Relaxed crystal structures

CoInGaO4 (P2/m), relaxed in HSE06:
{"group": "P2/m", "cell": {"a": 5.793, "b": 3.299, "c": 8.779, "beta": 103.28}, "sites": [["In", "1a", 0, 0, 0], ["In", "1e", 0.5, 0.5, 0], ["Ga", "2m", 0.2107, 0, 0.6411], ["Co", "2n", 0.7159, 0.5, 0.6508], ["O", "2m", 0.2903, 0, 0.869], ["O", "2n", 0.7892, 0.5, 0.8832], ["O", "2m", 0.1205, 0, 0.3928], ["O", "2n", 0.6413, 0.5, 0.3844]]}

CoGa2O4 (Imma), relaxed in HSE06:
{"group": "Imma", "cell": {"a": 5.929, "b": 5.791, "c": 8.348}, "sites": [["Co", "4a", 0, 0, 0], ["Ga", "4d", 0.25, 0.25, 0.75], ["Ga", "4e", 0, 0.25, 0.3846], ["O", "8h", 0, -0.0151, 0.2522], ["O", "8i", 0.2453, 0.25, -0.0149]]}

La2CoO4 (I4/mmm), relaxed in HSE06:
{"group": "I4/mmm", "cell": {"a": 4.023, "c": 12.542}, "sites": [["La", "4e", 0, 0, 0.3506], ["Co", "2a", 0, 0, 0], ["O", "4c", 0, 0.5, 0], ["O", "4d", 0, 0.5, 0.25]]}

La2ZnO4 (I4/mmm), relaxed in HSE06:
{"group": "I4/mmm", "cell": {"a": 4.057, "c": 12.407}, "sites": [["La", "4e", 0, 0, 0.3513], ["Zn", "2a", 0, 0, 0], ["O", "4c", 0, 0.5, 0], ["O", "4d", 0, 0.5, 0.25]]}

Ac2CoO4 (I4/mmm), relaxed in r2SCAN:
{"group": "I4/mmm", "cell": {"a": 4.102, "c": 13.232}, "sites": [["Ac", "4e", 0, 0, 0.3521], ["Co", "2a", 0, 0, 0], ["O", "4c", 0, 0.5, 0], ["O", "4d", 0, 0.5, 0.25]]}

Nd2CoO4 (I4/mmm), relaxed in HSE06:
{"group": "I4/mmm", "cell": {"a": 3.98, "c": 12.226}, "sites": [["Nd", "4e", 0, 0, 0.35], ["Co", "2a", 0, 0, 0], ["O", "4c", 0, 0.5, 0], ["O", "4d", 0, 0.5, 0.25]]}

SrLa2Co2ThO8 (P4/mmm), relaxed in HSE06:
{"group": "P4/mmm", "cell": {"a": 3.987, "c": 12.514}, "sites": [["Sr", "1c", 0.5, 0.5, 0], ["Co", "2g", 0, 0, 0.1358], ["La", "2h", 0.5, 0.5, 0.2875], ["Th", "1b", 0, 0, 0.5], ["O", "4i", 0, 0.5, 0.137], ["O", "4i", 0, 0.5, 0.3894]]}

BaLa2Co2ThO8 (P4/mmm), relaxed in HSE06:
{"group": "P4/mmm", "cell": {"a": 4.003, "c": 12.868}, "sites": [["Ba", "1c", 0.5, 0.5, 0], ["Co", "2g", 0, 0, 0.1493], ["La", "2h", 0.5, 0.5, 0.2938], ["Th", "1b", 0, 0, 0.5], ["O", "4i", 0, 0.5, 0.1489], ["O", "4i", 0, 0.5, 0.3926]]}

SrNd2Co2ThO8 (P4/mmm), relaxed in HSE06:
{"group": "P4/mmm", "cell": {"a": 3.968, "c": 12.347}, "sites": [["Sr", "1c", 0.5, 0.5, 0], ["Co", "2g", 0, 0, 0.1392], ["Nd", "2h", 0.5, 0.5, 0.288], ["Th", "1b", 0, 0, 0.5], ["O", "4i", 0, 0.5, 0.1396], ["O", "4i", 0, 0.5, 0.3878]]}

CaLa2Co2ThO8 (P4/mmm), relaxed in HSE06:
{"group": "P4/mmm", "cell": {"a": 3.968, "c": 12.277}, "sites": [["Ca", "1c", 0.5, 0.5, 0], ["Co", "2g", 0, 0, 0.1254], ["La", "2h", 0.5, 0.5, 0.2827], ["Th", "1b", 0, 0, 0.5], ["O", "4i", 0, 0.5, 0.128], ["O", "4i", 0, 0.5, 0.3869]]}

SrLaPrCo2ThO8 (P4mm), relaxed in HSE06:
{"group": "P4mm", "cell": {"a": 3.983, "c": 12.472}, "sites": [["Sr", "1b", 0.5, 0.5, 0], ["Co", "1a", 0, 0, 0.1359], ["Co", "1a", 0, 0, 0.8624], ["La", "1b", 0.5, 0.5, 0.2886], ["Pr", "1b", 0.5, 0.5, 0.7134], ["Th", "1a", 0, 0, 0.502], ["O", "2c", 0.5, 0, 0.1368], ["O", "2c", 0.5, 0, 0.3905], ["O", "2c", 0.5, 0, 0.6124], ["O", "2c", 0.5, 0, 0.8615]]}

SrLaPrCo2ThO8 (Cm), relaxed in HSE06:
{"group": "Cm", "cell": {"a": 5.619, "b": 5.566, "c": 12.495, "beta": 90.06}, "sites": [["Sr", "2a", 0, 0, 0], ["La", "2a", 0.4849, 0, 0.7788], ["Pr", "2a", 0.5168, 0, 0.4958], ["Co", "2a", 0.0111, 0, 0.6503], ["Co", "2a", 0.5116, 0, 0.1231], ["Th", "2a", 0.016, 0, 0.2833], ["O", "2a", 0.0593, 0, 0.8126], ["O", "2a", 0.532, 0, 0.9615], ["O", "4b", 0.266, 0.2501, 0.3863], ["O", "4b", 0.2658, 0.2517, 0.6323], ["O", "4b", 0.2666, 0.2498, 0.1604]]}

SrLaPrCo2ThO8 (Pma2), relaxed in HSE06:
{"group": "Pma2", "cell": {"a": 5.563, "b": 5.648, "c": 12.465}, "sites": [["Sr", "2c", 0.25, 0.2319, 0], ["La", "2c", 0.25, 0.7241, 0.779], ["Pr", "2c", 0.25, 0.7453, 0.496], ["Co", "2c", 0.25, 0.2458, 0.6513], ["Co", "2c", 0.25, 0.7458, 0.1229], ["Th", "2c", 0.25, 0.2472, 0.2834], ["O", "2c", 0.25, 0.3129, 0.8133], ["O", "2c", 0.25, 0.7877, 0.9613], ["O", "2a", 0, 0, 0.3882], ["O", "2b", 0, 0.5, 0.3847], ["O", "2a", 0, 0, 0.6406], ["O", "2b", 0, 0.5, 0.6265], ["O", "2a", 0, 0, 0.1629], ["O", "2b", 0, 0.5, 0.1574]]}

SrLaPrCo2ThO8 (P4bm), relaxed in HSE06:
{"group": "P4bm", "cell": {"a": 5.637, "c": 12.47}, "sites": [["Sr", "2a", 0, 0, 0], ["La", "2a", 0, 0, 0.2888], ["Pr", "2a", 0, 0, 0.7133], ["Co", "2b", 0.5, 0, 0.1356], ["Co", "2b", 0.5, 0, 0.8628], ["Th", "2b", 0.5, 0, 0.5021], ["O", "4c", 0.2591, 0.7591, 0.1367], ["O", "4c", 0.249, 0.749, 0.3906], ["O", "4c", 0.2511, 0.7511, 0.6125], ["O", "4c", 0.243, 0.743, 0.8615]]}

SrLa2Co2ThO8 (P4/nbm), relaxed in HSE06:
{"group": "P4/nbm", "origin": 1, "cell": {"a": 5.645, "c": 12.511}, "sites": [["Sr", "2a", 0, 0, 0], ["La", "4g", 0, 0, 0.2878], ["Co", "4h", 0, 0.5, 0.1354], ["Th", "2d", 0, 0.5, 0.5], ["O", "8m", 0.2599, 0.7599, 0.1369], ["O", "8m", 0.2486, 0.7486, 0.3895]]}
